Relaxed structures from a DFT study of SiH2(NEt2)2 adsorbed on bare Si0.5Ge0.5(100), with buckled dimers (p(2×2))

They can include metastable forms and reference structures, such as a clean host or a free molecule. Learned potentials proposed many of the starting structures, and made any amorphous part.

A slab (C8Ge56H54N2Si57), relaxed in r2SCAN+rVV10 with the first 64 atoms held:
177
Lattice="15.6507 0 0 0 15.6507 0 0 0 34" pbc="T T F"
H 3.106 1.932 5.044
H 12.511 1.949 5.015
H 0.802 1.977 5.049
H 4.72 1.985 5.044
H 7.021 1.953 5.046
H 8.6 1.961 5.017
H 10.97 1.971 5.021
H 14.876 1.952 5.017
H 0.786 5.855 5
H 3.148 5.877 5.029
H 4.722 5.863 5.037
H 7.016 5.871 5.036
H 8.607 5.855 5.006
H 10.966 5.875 5.018
H 12.543 5.861 5.042
H 14.841 5.87 5.036
H 0.775 9.786 5.017
H 3.144 9.796 5.021
H 4.685 9.774 5.015
H 7.051 9.777 5.017
H 8.627 9.803 5.049
H 10.931 9.757 5.044
H 12.545 9.81 5.044
H 14.847 9.778 5.046
H 0.782 13.68 5.006
H 3.14 13.701 5.018
H 4.718 13.687 5.042
H 7.015 13.696 5.036
H 8.612 13.68 5
H 10.973 13.703 5.029
H 12.547 13.688 5.037
H 14.841 13.697 5.036
Si 1.956 1.956 5.959
Si 5.869 1.956 5.959
Ge 9.782 1.956 5.959
Ge 13.694 1.956 5.959
Ge 1.956 5.869 5.959
Si 5.869 5.869 5.959
Ge 9.782 5.869 5.959
Si 13.694 5.869 5.959
Ge 1.956 9.782 5.959
Ge 5.869 9.782 5.959
Si 9.782 9.782 5.959
Si 13.694 9.782 5.959
Ge 1.956 13.694 5.959
Si 5.869 13.694 5.959
Ge 9.782 13.694 5.959
Si 13.694 13.694 5.959
Ge 1.956 0 7.343
Si 5.869 0 7.343
Si 9.782 0 7.343
Si 13.694 0 7.343
Si 1.956 3.913 7.343
Ge 5.869 3.913 7.343
Ge 9.782 3.913 7.343
Ge 13.694 3.913 7.343
Si 1.956 7.825 7.343
Si 5.869 7.825 7.343
Ge 9.782 7.825 7.343
Si 13.694 7.825 7.343
Ge 1.956 11.738 7.343
Ge 5.869 11.738 7.343
Si 9.782 11.738 7.343
Ge 13.694 11.738 7.343
Ge 7.828 0.021 8.727
Si 3.892 3.933 8.707
Si 11.742 3.921 8.712
Ge 0.028 3.954 8.734
Si 3.907 7.737 8.666
Ge 0.003 7.845 8.726
Si 11.763 7.765 8.683
Si 3.916 11.755 8.726
Ge 7.852 11.783 8.748
Si 11.711 11.784 8.708
Si 3.939 15.593 8.69
Si 11.735 15.574 8.676
Ge 7.823 3.974 8.79
Ge 7.797 7.803 8.764
Ge -0.001 11.806 8.784
Ge 15.622 15.633 8.759
Ge 3.979 1.917 9.998
Ge 11.765 1.913 9.982
Si 15.635 1.987 10.032
Ge 3.933 9.723 9.971
Si 7.798 9.808 10.043
Ge 11.771 9.753 9.966
Si 7.815 1.986 10.069
Si 3.931 5.844 10.126
Si 15.626 9.817 10.059
Ge 11.76 5.846 10.168
Si 7.792 5.9 10.238
Ge 15.637 5.904 10.23
Ge 3.947 13.687 10.197
Ge 7.808 13.739 10.248
Si 11.746 13.687 10.152
Si 15.614 13.727 10.231
Si 13.717 1.975 11.346
Ge 1.954 1.938 11.364
Si 5.909 1.898 11.402
Ge 9.791 1.936 11.395
Ge 9.777 9.744 11.374
Ge 1.948 9.777 11.4
Si 5.871 9.777 11.351
Si 13.697 9.758 11.363
Ge 2.012 5.862 11.621
Si 5.826 5.883 11.562
Ge 9.769 5.887 11.64
Si 13.684 5.865 11.642
Ge 1.928 13.731 11.639
Si 13.662 13.721 11.571
Si 5.87 13.735 11.694
Ge 9.823 13.739 11.662
Si 13.647 0.108 12.817
Si 5.801 7.909 12.828
Si 5.886 11.633 12.833
Si 2.056 0.097 12.947
Ge 5.885 3.827 12.862
Si 13.743 3.81 12.854
Si 13.629 7.915 12.865
Ge 13.708 11.658 12.882
Si 5.868 0.131 12.974
Ge 9.873 0.143 13.043
Ge 1.805 3.828 13.003
Ge 9.641 3.84 13.009
Ge 2.113 7.877 13.034
Si 9.938 7.896 12.964
Ge 1.814 11.686 13.024
Ge 9.63 11.658 12.984
Si 0.01 0.962 13.605
Si 11.735 2.933 13.622
Si 7.855 8.707 13.566
Si 0.01 8.773 13.648
Si 3.895 10.764 13.647
Si 3.86 2.883 13.652
Si 11.675 10.716 13.674
Si 7.837 0.865 14.159
Ge 3.916 0.589 14.441
Ge 7.678 10.976 14.398
Ge 11.901 0.654 14.463
Ge 15.519 3.247 14.496
Ge 7.707 3.368 14.532
Ge 11.805 8.41 14.492
Ge 4.058 8.474 14.524
Ge 15.55 11.063 14.535
H 9.064 13.763 15.026
H 6.543 13.768 15.101
Si 7.823 13.943 15.804
N 7.867 0.149 15.995
H 9.751 2.421 16.067
H 5.784 0.213 16.246
H 9.955 15.631 16.201
H 9.946 11.32 16.409
H 5.435 12.143 16.365
H 6.583 1.75 16.503
C 6.652 0.679 16.718
C 9.138 0.452 16.753
C 9.473 1.909 16.989
N 7.94 13.101 17.272
H 5.19 13.637 17.284
C 5.484 12.587 17.362
H 8.658 2.463 17.454
C 9.814 11.427 17.488
H 9.978 13.557 17.457
H 10.338 1.948 17.654
H 9.049 15.588 17.711
H 9.154 10.628 17.825
C 9.271 12.81 17.825
H 7.087 11.34 18.01
H 10.785 11.284 17.966
H 4.747 12.083 17.988
C 6.86 12.412 17.975
C 6.616 0.452 18.22
H 6.763 15.057 18.486
H 5.63 0.757 18.575
H 7.355 1.05 18.751
H 9.222 12.943 18.914
H 6.847 12.762 19.018

A slab (C8Ge56H54N2Si57), relaxed in r2SCAN+rVV10 with the first 64 atoms held:
177
Lattice="15.6507 0 0 0 15.6507 0 0 0 34" pbc="T T F"
H 3.106 1.932 5.044
H 12.511 1.949 5.015
H 0.802 1.977 5.049
H 4.72 1.985 5.044
H 7.021 1.953 5.046
H 8.6 1.961 5.017
H 10.97 1.971 5.021
H 14.876 1.952 5.017
H 0.786 5.855 5
H 3.148 5.877 5.029
H 4.722 5.863 5.037
H 7.016 5.871 5.036
H 8.607 5.855 5.006
H 10.966 5.875 5.018
H 12.543 5.861 5.042
H 14.841 5.87 5.036
H 0.775 9.786 5.017
H 3.144 9.796 5.021
H 4.685 9.774 5.015
H 7.051 9.777 5.017
H 8.627 9.803 5.049
H 10.931 9.757 5.044
H 12.545 9.81 5.044
H 14.847 9.778 5.046
H 0.782 13.68 5.006
H 3.14 13.701 5.018
H 4.718 13.687 5.042
H 7.015 13.696 5.036
H 8.612 13.68 5
H 10.973 13.703 5.029
H 12.547 13.688 5.037
H 14.841 13.697 5.036
Si 1.956 1.956 5.959
Si 5.869 1.956 5.959
Ge 9.782 1.956 5.959
Ge 13.694 1.956 5.959
Ge 1.956 5.869 5.959
Si 5.869 5.869 5.959
Ge 9.782 5.869 5.959
Si 13.694 5.869 5.959
Ge 1.956 9.782 5.959
Ge 5.869 9.782 5.959
Si 9.782 9.782 5.959
Si 13.694 9.782 5.959
Ge 1.956 13.694 5.959
Si 5.869 13.694 5.959
Ge 9.782 13.694 5.959
Si 13.694 13.694 5.959
Ge 1.956 0 7.343
Si 5.869 0 7.343
Si 9.782 0 7.343
Si 13.694 0 7.343
Si 1.956 3.913 7.343
Ge 5.869 3.913 7.343
Ge 9.782 3.913 7.343
Ge 13.694 3.913 7.343
Si 1.956 7.825 7.343
Si 5.869 7.825 7.343
Ge 9.782 7.825 7.343
Si 13.694 7.825 7.343
Ge 1.956 11.738 7.343
Ge 5.869 11.738 7.343
Si 9.782 11.738 7.343
Ge 13.694 11.738 7.343
Ge 7.824 0.008 8.732
Si 11.737 3.921 8.72
Ge 0.027 3.95 8.738
Si 3.889 3.953 8.703
Ge -0.001 7.845 8.717
Si 3.912 7.751 8.674
Si 11.763 7.762 8.679
Si 3.912 11.743 8.723
Ge 7.853 11.772 8.744
Si 11.715 11.775 8.696
Si 3.938 15.583 8.694
Si 11.736 15.571 8.668
Ge 7.829 3.989 8.781
Ge 7.794 7.825 8.769
Ge 0 11.802 8.79
Ge 15.625 15.624 8.77
Ge 3.94 1.928 9.97
Ge 11.758 1.901 9.986
Si 7.8 1.994 10.044
Si 15.618 1.984 10.04
Ge 3.924 9.729 9.996
Ge 11.758 9.75 9.955
Si 3.943 5.858 10.135
Si 7.765 9.821 10.072
Si 15.624 9.806 10.057
Si 11.773 13.682 10.127
Ge 11.759 5.849 10.175
Si 7.806 5.915 10.228
Ge 15.636 5.908 10.22
Ge 3.938 13.664 10.196
Ge 7.798 13.716 10.25
Si 15.64 13.721 10.254
Si 5.877 1.949 11.348
Si 13.684 9.749 11.34
Ge 1.94 1.944 11.377
Ge 9.761 1.961 11.401
Si 13.701 1.968 11.365
Ge 1.928 9.799 11.399
Si 5.844 9.827 11.403
Ge 9.771 9.754 11.36
Ge 2.008 5.899 11.609
Si 5.859 5.915 11.561
Si 13.687 5.874 11.641
Ge 9.849 13.708 11.606
Si 13.673 13.732 11.569
Ge 9.767 5.924 11.651
Ge 1.953 13.696 11.691
Si 5.852 13.652 11.696
Si 5.841 0.102 12.836
Si 13.67 0.108 12.847
Si 5.845 7.937 12.831
Ge 13.725 11.658 12.843
Si 13.748 3.82 12.861
Ge 5.932 3.858 12.862
Si 13.628 7.925 12.859
Si 2.108 0.099 12.966
Ge 9.96 0.057 13.037
Ge 1.799 3.868 12.985
Ge 9.663 3.866 13.02
Ge 2.129 7.903 13.023
Si 9.936 7.937 12.977
Ge 1.894 11.602 13.035
Si 5.852 11.598 12.969
Ge 9.688 11.667 12.961
Si 0.054 0.957 13.619
Si 7.863 0.954 13.648
Si 11.747 2.945 13.646
Si 3.877 2.977 13.621
Si 0.016 8.785 13.621
Si 7.871 8.796 13.595
Si 11.718 10.714 13.661
Si 3.911 10.856 14.163
Ge 4.014 0.696 14.392
Ge 7.78 11.079 14.432
Ge 11.903 0.66 14.521
Ge 7.748 3.248 14.54
Ge 15.535 3.253 14.498
Ge 4.089 8.364 14.51
Ge 11.818 8.417 14.494
Ge 15.539 11.068 14.47
H 2.651 13.594 15.046
H 5.176 13.602 15.091
Si 3.904 13.427 15.808
N 3.878 11.569 16
H 2.019 9.277 16.069
H 1.789 11.716 16.219
H 5.962 11.537 16.252
H 6.291 15.222 16.34
H 1.758 0.349 16.411
H 5.188 9.986 16.499
C 5.101 11.054 16.721
C 2.615 11.248 16.762
C 2.296 9.787 16.992
H 6.549 13.745 17.283
N 3.798 14.259 17.283
C 6.251 14.795 17.345
H 3.119 9.239 17.448
C 1.904 0.263 17.49
H 1.768 13.781 17.5
H 1.435 9.736 17.661
H 2.705 11.76 17.723
H 2.559 1.076 17.805
C 2.47 14.544 17.845
H 0.937 0.402 17.978
H 4.643 0.393 17.978
C 4.877 14.973 17.963
H 6.989 15.314 17.957
C 5.135 11.272 18.224
H 4.971 12.314 18.497
H 6.126 10.98 18.575
H 4.406 10.658 18.752
H 2.534 14.431 18.936
H 4.9 14.643 19.012

A slab (C8Ge56H54N2Si57), relaxed in r2SCAN+rVV10 with the first 64 atoms held:
177
Lattice="15.6507 0 0 0 15.6507 0 0 0 34" pbc="T T F"
H 3.106 1.932 5.044
H 12.511 1.949 5.015
H 0.802 1.977 5.049
H 4.72 1.985 5.044
H 7.021 1.953 5.046
H 8.6 1.961 5.017
H 10.97 1.971 5.021
H 14.876 1.952 5.017
H 0.786 5.855 5
H 3.148 5.877 5.029
H 4.722 5.863 5.037
H 7.016 5.871 5.036
H 8.607 5.855 5.006
H 10.966 5.875 5.018
H 12.543 5.861 5.042
H 14.841 5.87 5.036
H 0.775 9.786 5.017
H 3.144 9.796 5.021
H 4.685 9.774 5.015
H 7.051 9.777 5.017
H 8.627 9.803 5.049
H 10.931 9.757 5.044
H 12.545 9.81 5.044
H 14.847 9.778 5.046
H 0.782 13.68 5.006
H 3.14 13.701 5.018
H 4.718 13.687 5.042
H 7.015 13.696 5.036
H 8.612 13.68 5
H 10.973 13.703 5.029
H 12.547 13.688 5.037
H 14.841 13.697 5.036
Si 1.956 1.956 5.959
Si 5.869 1.956 5.959
Ge 9.782 1.956 5.959
Ge 13.694 1.956 5.959
Ge 1.956 5.869 5.959
Si 5.869 5.869 5.959
Ge 9.782 5.869 5.959
Si 13.694 5.869 5.959
Ge 1.956 9.782 5.959
Ge 5.869 9.782 5.959
Si 9.782 9.782 5.959
Si 13.694 9.782 5.959
Ge 1.956 13.694 5.959
Si 5.869 13.694 5.959
Ge 9.782 13.694 5.959
Si 13.694 13.694 5.959
Ge 1.956 0 7.343
Si 5.869 0 7.343
Si 9.782 0 7.343
Si 13.694 0 7.343
Si 1.956 3.913 7.343
Ge 5.869 3.913 7.343
Ge 9.782 3.913 7.343
Ge 13.694 3.913 7.343
Si 1.956 7.825 7.343
Si 5.869 7.825 7.343
Ge 9.782 7.825 7.343
Si 13.694 7.825 7.343
Ge 1.956 11.738 7.343
Ge 5.869 11.738 7.343
Si 9.782 11.738 7.343
Ge 13.694 11.738 7.343
Ge 7.832 0.011 8.731
Si 3.889 3.947 8.703
Si 11.736 3.926 8.717
Ge 0.03 3.952 8.735
Si 3.911 7.737 8.664
Si 11.762 7.775 8.687
Ge 0.001 7.854 8.724
Si 3.913 11.746 8.711
Ge 7.854 11.77 8.744
Si 11.715 11.771 8.709
Si 3.937 15.594 8.682
Si 11.736 15.559 8.679
Ge 7.824 3.987 8.786
Ge 7.795 7.817 8.763
Ge -0.002 11.804 8.791
Ge 15.619 15.624 8.771
Ge 3.939 1.925 9.977
Ge 11.754 1.904 9.974
Si 15.624 1.986 10.038
Ge 3.934 9.724 9.961
Ge 11.754 9.754 9.988
Si 7.796 1.992 10.051
Si 3.942 5.848 10.135
Si 7.808 9.809 10.061
Si 15.604 9.818 10.071
Si 7.79 5.914 10.232
Ge 11.757 5.855 10.172
Ge 15.646 5.909 10.218
Ge 3.94 13.678 10.166
Ge 7.835 13.72 10.245
Si 11.773 13.667 10.157
Si 15.609 13.72 10.256
Si 13.697 1.978 11.343
Si 5.864 9.784 11.348
Ge 1.94 1.934 11.387
Si 5.874 1.936 11.362
Ge 9.764 1.968 11.397
Ge 1.949 9.766 11.371
Ge 9.769 9.792 11.408
Si 13.68 9.772 11.383
Ge 2.018 5.876 11.617
Si 5.84 5.905 11.578
Ge 9.754 5.94 11.638
Si 13.698 5.879 11.625
Ge 1.947 13.743 11.637
Si 5.866 13.702 11.635
Si 13.666 13.688 11.624
Ge 9.859 13.665 11.663
Si 13.657 0.123 12.817
Si 13.754 3.831 12.837
Si 5.816 7.938 12.845
Si 5.931 11.644 12.833
Si 5.815 0.096 12.867
Ge 5.898 3.837 12.88
Si 13.636 7.914 12.853
Ge 13.696 11.595 12.943
Si 2.101 0.091 12.987
Ge 9.944 0.066 13.026
Ge 1.813 3.845 13.007
Ge 9.63 3.891 13.005
Ge 2.134 7.89 13.023
Si 9.925 7.939 12.977
Ge 9.734 11.609 13.046
Ge 1.89 11.675 12.97
Si 0.038 0.96 13.605
Si 11.729 3.015 13.604
Si 0.023 8.765 13.611
Si 7.855 8.793 13.587
Si 3.953 10.76 13.644
Si 7.847 0.957 13.654
Si 3.866 2.895 13.667
Si 11.734 10.824 14.174
Ge 7.696 11.073 14.436
H 12.329 13.564 14.447
Ge 3.989 0.596 14.488
Ge 11.891 0.752 14.454
Ge 15.52 3.248 14.492
Ge 7.736 3.252 14.538
Ge 11.825 8.324 14.477
Ge 4.065 8.473 14.532
Ge 0.004 11.038 14.453
H 14.673 13.764 15.269
Si 12.042 13.412 15.881
H 9.785 9.401 16.031
N 11.78 11.544 16.015
H 14.747 15.345 16.03
H 9.7 11.853 16.182
C 14.632 14.269 16.24
H 13.846 11.261 16.302
H 10.736 13.921 16.342
H 12.885 9.805 16.489
H 1.078 13.953 16.567
C 12.925 10.869 16.74
C 10.472 11.33 16.748
N 13.311 14.022 16.822
C 10.049 9.895 16.967
C 0.139 13.793 17.1
H 0.053 12.726 17.314
H 12.658 0.968 17.463
H 10.808 9.292 17.463
H 9.152 9.903 17.59
H 10.562 11.845 17.709
H 14.32 0.736 18.015
H 0.196 14.338 18.043
C 13.072 14.607 18.144
C 13.281 0.462 18.203
C 12.953 11.046 18.245
H 12.041 14.374 18.429
H 12.929 12.092 18.541
H 13.891 10.623 18.609
H 12.142 10.52 18.748
H 13.714 14.117 18.887
H 13.017 0.832 19.195

A slab (C8Ge56H54N2Si57), relaxed in r2SCAN+rVV10 with the first 64 atoms held:
177
Lattice="15.6507 0 0 0 15.6507 0 0 0 34" pbc="T T F"
H 3.106 1.932 5.044
H 12.511 1.949 5.015
H 0.802 1.977 5.049
H 4.72 1.985 5.044
H 7.021 1.953 5.046
H 8.6 1.961 5.017
H 10.97 1.971 5.021
H 14.876 1.952 5.017
H 0.786 5.855 5
H 3.148 5.877 5.029
H 4.722 5.863 5.037
H 7.016 5.871 5.036
H 8.607 5.855 5.006
H 10.966 5.875 5.018
H 12.543 5.861 5.042
H 14.841 5.87 5.036
H 0.775 9.786 5.017
H 3.144 9.796 5.021
H 4.685 9.774 5.015
H 7.051 9.777 5.017
H 8.627 9.803 5.049
H 10.931 9.757 5.044
H 12.545 9.81 5.044
H 14.847 9.778 5.046
H 0.782 13.68 5.006
H 3.14 13.701 5.018
H 4.718 13.687 5.042
H 7.015 13.696 5.036
H 8.612 13.68 5
H 10.973 13.703 5.029
H 12.547 13.688 5.037
H 14.841 13.697 5.036
Si 1.956 1.956 5.959
Si 5.869 1.956 5.959
Ge 9.782 1.956 5.959
Ge 13.694 1.956 5.959
Ge 1.956 5.869 5.959
Si 5.869 5.869 5.959
Ge 9.782 5.869 5.959
Si 13.694 5.869 5.959
Ge 1.956 9.782 5.959
Ge 5.869 9.782 5.959
Si 9.782 9.782 5.959
Si 13.694 9.782 5.959
Ge 1.956 13.694 5.959
Si 5.869 13.694 5.959
Ge 9.782 13.694 5.959
Si 13.694 13.694 5.959
Ge 1.956 0 7.343
Si 5.869 0 7.343
Si 9.782 0 7.343
Si 13.694 0 7.343
Si 1.956 3.913 7.343
Ge 5.869 3.913 7.343
Ge 9.782 3.913 7.343
Ge 13.694 3.913 7.343
Si 1.956 7.825 7.343
Si 5.869 7.825 7.343
Ge 9.782 7.825 7.343
Si 13.694 7.825 7.343
Ge 1.956 11.738 7.343
Ge 5.869 11.738 7.343
Si 9.782 11.738 7.343
Ge 13.694 11.738 7.343
Ge 7.828 0.018 8.723
Si 11.742 3.925 8.725
Ge 0.025 3.957 8.747
Si 3.886 3.953 8.705
Si 3.909 7.749 8.675
Ge 0.001 7.847 8.729
Si 11.767 7.771 8.693
Si 3.917 11.75 8.712
Ge 7.852 11.787 8.726
Si 11.721 11.762 8.71
Si 3.936 15.59 8.689
Si 11.737 15.561 8.675
Ge 7.823 3.973 8.777
Ge 7.796 7.804 8.754
Ge 15.646 11.805 8.789
Ge 15.621 15.629 8.771
Ge 3.94 1.929 9.974
Ge 11.762 1.899 9.982
Si 15.621 1.987 10.047
Ge 3.936 9.742 9.98
Ge 11.809 9.749 10
Si 7.802 9.818 10.01
Si 7.8 1.988 10.056
Si 3.921 5.855 10.142
Si 15.631 9.818 10.064
Si 11.77 13.666 10.142
Si 7.784 5.892 10.215
Ge 11.773 5.855 10.19
Ge 15.631 5.91 10.247
Ge 3.929 13.67 10.178
Ge 7.814 13.731 10.228
Si 15.619 13.724 10.249
Si 5.895 9.805 11.336
Ge 9.768 9.777 11.333
Ge 1.944 1.929 11.386
Si 5.873 1.932 11.36
Ge 9.769 1.949 11.4
Si 13.7 1.96 11.368
Si 13.735 9.735 11.417
Ge 1.955 9.781 11.383
Ge 2.002 5.9 11.648
Si 5.838 5.886 11.556
Ge 9.745 5.887 11.615
Si 5.862 13.69 11.642
Ge 9.84 13.686 11.62
Si 13.667 13.699 11.595
Si 13.691 5.896 11.694
Ge 1.938 13.707 11.662
Si 13.642 0.092 12.845
Si 5.813 7.924 12.791
Si 5.808 0.09 12.863
Ge 5.894 3.832 12.878
Si 13.733 3.812 12.864
Si 9.836 7.918 12.88
Si 5.933 11.635 12.854
Ge 13.752 11.64 12.925
Ge 9.939 0.05 13.034
Si 2.1 0.08 12.975
Ge 1.808 3.842 13.008
Ge 9.646 3.857 13.02
Si 13.679 7.944 12.955
Ge 2.047 7.967 12.988
Ge 1.817 11.649 13.037
Ge 9.637 11.646 12.988
Si 0.031 0.918 13.605
Si 7.839 0.947 13.649
Si 11.73 2.941 13.65
Si 7.813 8.782 13.586
Si 3.928 10.748 13.612
Si 11.693 10.707 13.647
Si 3.861 2.891 13.665
Si 0.02 8.609 14.164
Ge 11.681 8.398 14.363
Ge 4.069 8.462 14.419
Ge 3.982 0.592 14.485
Ge 11.88 0.653 14.523
Ge 7.732 3.24 14.537
Ge 15.516 3.194 14.479
Ge 7.706 11.066 14.496
Ge 15.57 11.11 14.612
H 0.654 5.902 15.037
H 13.779 6.231 15.219
H 2.023 6.901 15.511
C 1.05 6.53 15.841
N 0.121 7.708 15.947
H 2.072 9.766 16.131
Si 14.001 7.243 16.27
H 13.504 8.629 16.271
H 1.892 4.879 16.868
H 13.766 4.614 17.005
C 1.895 9.188 17.04
H 15.423 9.459 17.044
C 1.219 5.707 17.101
H 2.657 8.412 17.101
C 0.49 8.637 17.077
H 0.28 5.278 17.445
H 12.227 4.923 17.784
N 13.58 6.546 17.756
C 13.306 5.108 17.866
H 1.665 6.278 17.916
H 2.027 9.862 17.888
H 0.321 8.089 18.009
H 11.089 7.617 18.182
H 13.416 8.413 18.652
C 13.124 7.382 18.868
H 13.687 3.397 19.106
C 13.827 4.478 19.149
C 11.619 7.325 19.091
H 14.889 4.679 19.293
H 11.288 6.324 19.371
H 13.654 7.099 19.785
H 11.331 8.005 19.894
H 13.292 4.845 20.026

A slab (Ge56H32Si56), relaxed in r2SCAN+rVV10 with the first 64 atoms held:
144
Lattice="15.6507 0 0 0 15.6507 0 0 0 27" pbc="T T F"
H 3.106 1.932 5.044
H 12.511 1.949 5.015
H 0.802 1.977 5.049
H 4.72 1.985 5.044
H 7.021 1.953 5.046
H 8.6 1.961 5.017
H 10.97 1.971 5.021
H 14.876 1.952 5.017
H 0.786 5.855 5
H 3.148 5.877 5.029
H 4.722 5.863 5.037
H 7.016 5.871 5.036
H 8.607 5.855 5.006
H 10.966 5.875 5.018
H 12.543 5.861 5.042
H 14.841 5.87 5.036
H 0.775 9.786 5.017
H 3.144 9.796 5.021
H 4.685 9.774 5.015
H 7.051 9.777 5.017
H 8.627 9.803 5.049
H 10.931 9.757 5.044
H 12.545 9.81 5.044
H 14.847 9.778 5.046
H 0.782 13.68 5.006
H 3.14 13.701 5.018
H 4.718 13.687 5.042
H 7.015 13.696 5.036
H 8.612 13.68 5
H 10.973 13.703 5.029
H 12.547 13.688 5.037
H 14.841 13.697 5.036
Si 1.956 1.956 5.959
Si 5.869 1.956 5.959
Ge 9.782 1.956 5.959
Ge 13.694 1.956 5.959
Ge 1.956 5.869 5.959
Si 5.869 5.869 5.959
Ge 9.782 5.869 5.959
Si 13.694 5.869 5.959
Ge 1.956 9.782 5.959
Ge 5.869 9.782 5.959
Si 9.782 9.782 5.959
Si 13.694 9.782 5.959
Ge 1.956 13.694 5.959
Si 5.869 13.694 5.959
Ge 9.782 13.694 5.959
Si 13.694 13.694 5.959
Ge 1.956 0 7.343
Si 5.869 0 7.343
Si 9.782 0 7.343
Si 13.694 0 7.343
Si 1.956 3.913 7.343
Ge 5.869 3.913 7.343
Ge 9.782 3.913 7.343
Ge 13.694 3.913 7.343
Si 1.956 7.825 7.343
Si 5.869 7.825 7.343
Ge 9.782 7.825 7.343
Si 13.694 7.825 7.343
Ge 1.956 11.738 7.343
Ge 5.869 11.738 7.343
Si 9.782 11.738 7.343
Ge 13.694 11.738 7.343
Ge 7.827 0.018 8.725
Si 3.89 3.948 8.704
Si 11.739 3.92 8.72
Ge 0.027 3.952 8.74
Si 3.91 7.74 8.672
Ge 0.002 7.845 8.725
Si 11.763 7.765 8.686
Si 3.913 11.746 8.719
Ge 7.853 11.775 8.74
Si 11.715 11.774 8.704
Si 3.937 15.592 8.687
Si 11.736 15.567 8.673
Ge 7.824 3.986 8.787
Ge 7.797 7.808 8.765
Ge -0.001 11.81 8.787
Ge 15.621 15.633 8.764
Ge 3.943 1.927 9.977
Ge 11.761 1.9 9.985
Si 15.622 1.986 10.044
Ge 3.939 9.725 9.981
Si 7.8 9.811 10.048
Ge 11.771 9.752 9.973
Si 7.797 1.992 10.053
Si 3.942 5.85 10.139
Si 15.628 9.818 10.056
Si 11.767 13.676 10.139
Ge 11.758 5.848 10.178
Si 7.794 5.907 10.244
Ge 15.639 5.906 10.232
Ge 3.933 13.674 10.177
Ge 7.813 13.729 10.231
Si 15.619 13.732 10.242
Ge 1.944 1.935 11.379
Si 5.875 1.935 11.366
Ge 9.765 1.956 11.395
Si 13.704 1.967 11.367
Ge 1.948 9.782 11.398
Si 5.878 9.79 11.366
Ge 9.776 9.759 11.382
Si 13.702 9.76 11.363
Ge 2.016 5.871 11.623
Si 5.842 5.9 11.584
Si 13.687 5.869 11.648
Si 5.86 13.694 11.647
Ge 9.84 13.697 11.621
Si 13.667 13.726 11.583
Ge 9.763 5.911 11.654
Ge 1.938 13.739 11.652
Si 5.805 0.093 12.872
Si 13.649 0.107 12.854
Ge 5.91 3.834 12.887
Si 13.749 3.815 12.865
Si 5.823 7.931 12.853
Si 13.631 7.92 12.868
Si 5.915 11.638 12.861
Ge 13.726 11.657 12.883
Si 2.093 0.101 12.979
Ge 9.937 0.062 13.03
Ge 1.82 3.837 13.004
Ge 9.66 3.854 13.021
Ge 2.117 7.886 13.034
Si 9.92 7.924 12.981
Ge 1.829 11.683 13.022
Ge 9.639 11.665 13.005
Si 0.031 0.957 13.617
Si 11.746 2.938 13.645
Si 0.014 8.776 13.649
Si 7.856 8.784 13.614
Si 3.912 10.765 13.649
Si 7.836 0.95 13.652
Si 3.876 2.893 13.667
Si 11.692 10.717 13.666
Ge 3.98 0.597 14.491
Ge 11.879 0.655 14.525
Ge 7.748 3.244 14.547
Ge 15.534 3.249 14.502
Ge 11.807 8.419 14.492
Ge 4.058 8.479 14.53
Ge 7.702 11.071 14.497
Ge 15.565 11.068 14.54

The free adsorbate (C8H22N2Si), relaxed in r2SCAN+rVV10:
33
C8H22N2Si
Si 0.029 -0.243 -1.244
H 1.199 -0.209 -2.168
H -1.207 -0.476 -2.035
C -2.157 2.653 0.405
C -1.345 2.149 -0.782
N -0.283 1.226 -0.41
C 0.721 1.727 0.52
C 1.52 2.917 -0.001
H -2.552 1.818 0.987
H -1.559 3.277 1.072
H -2.995 3.259 0.057
H -2.008 1.622 -1.473
H -0.95 3.011 -1.338
H 0.251 1.992 1.476
H 1.403 0.9 0.742
H 0.883 3.788 -0.162
H 2.002 2.671 -0.95
H 2.293 3.201 0.715
C -1.884 -1.796 0.707
C -0.395 -1.804 1.006
N 0.433 -1.511 -0.161
C 1.773 -2.081 -0.091
C 1.82 -3.558 -0.462
H -2.125 -2.52 -0.073
H -2.219 -0.812 0.373
H -2.449 -2.049 1.606
H -0.18 -1.092 1.82
H -0.119 -2.794 1.384
H 2.427 -1.524 -0.766
H 2.178 -1.94 0.922
H 1.16 -4.151 0.174
H 1.503 -3.697 -1.496
H 2.832 -3.954 -0.353
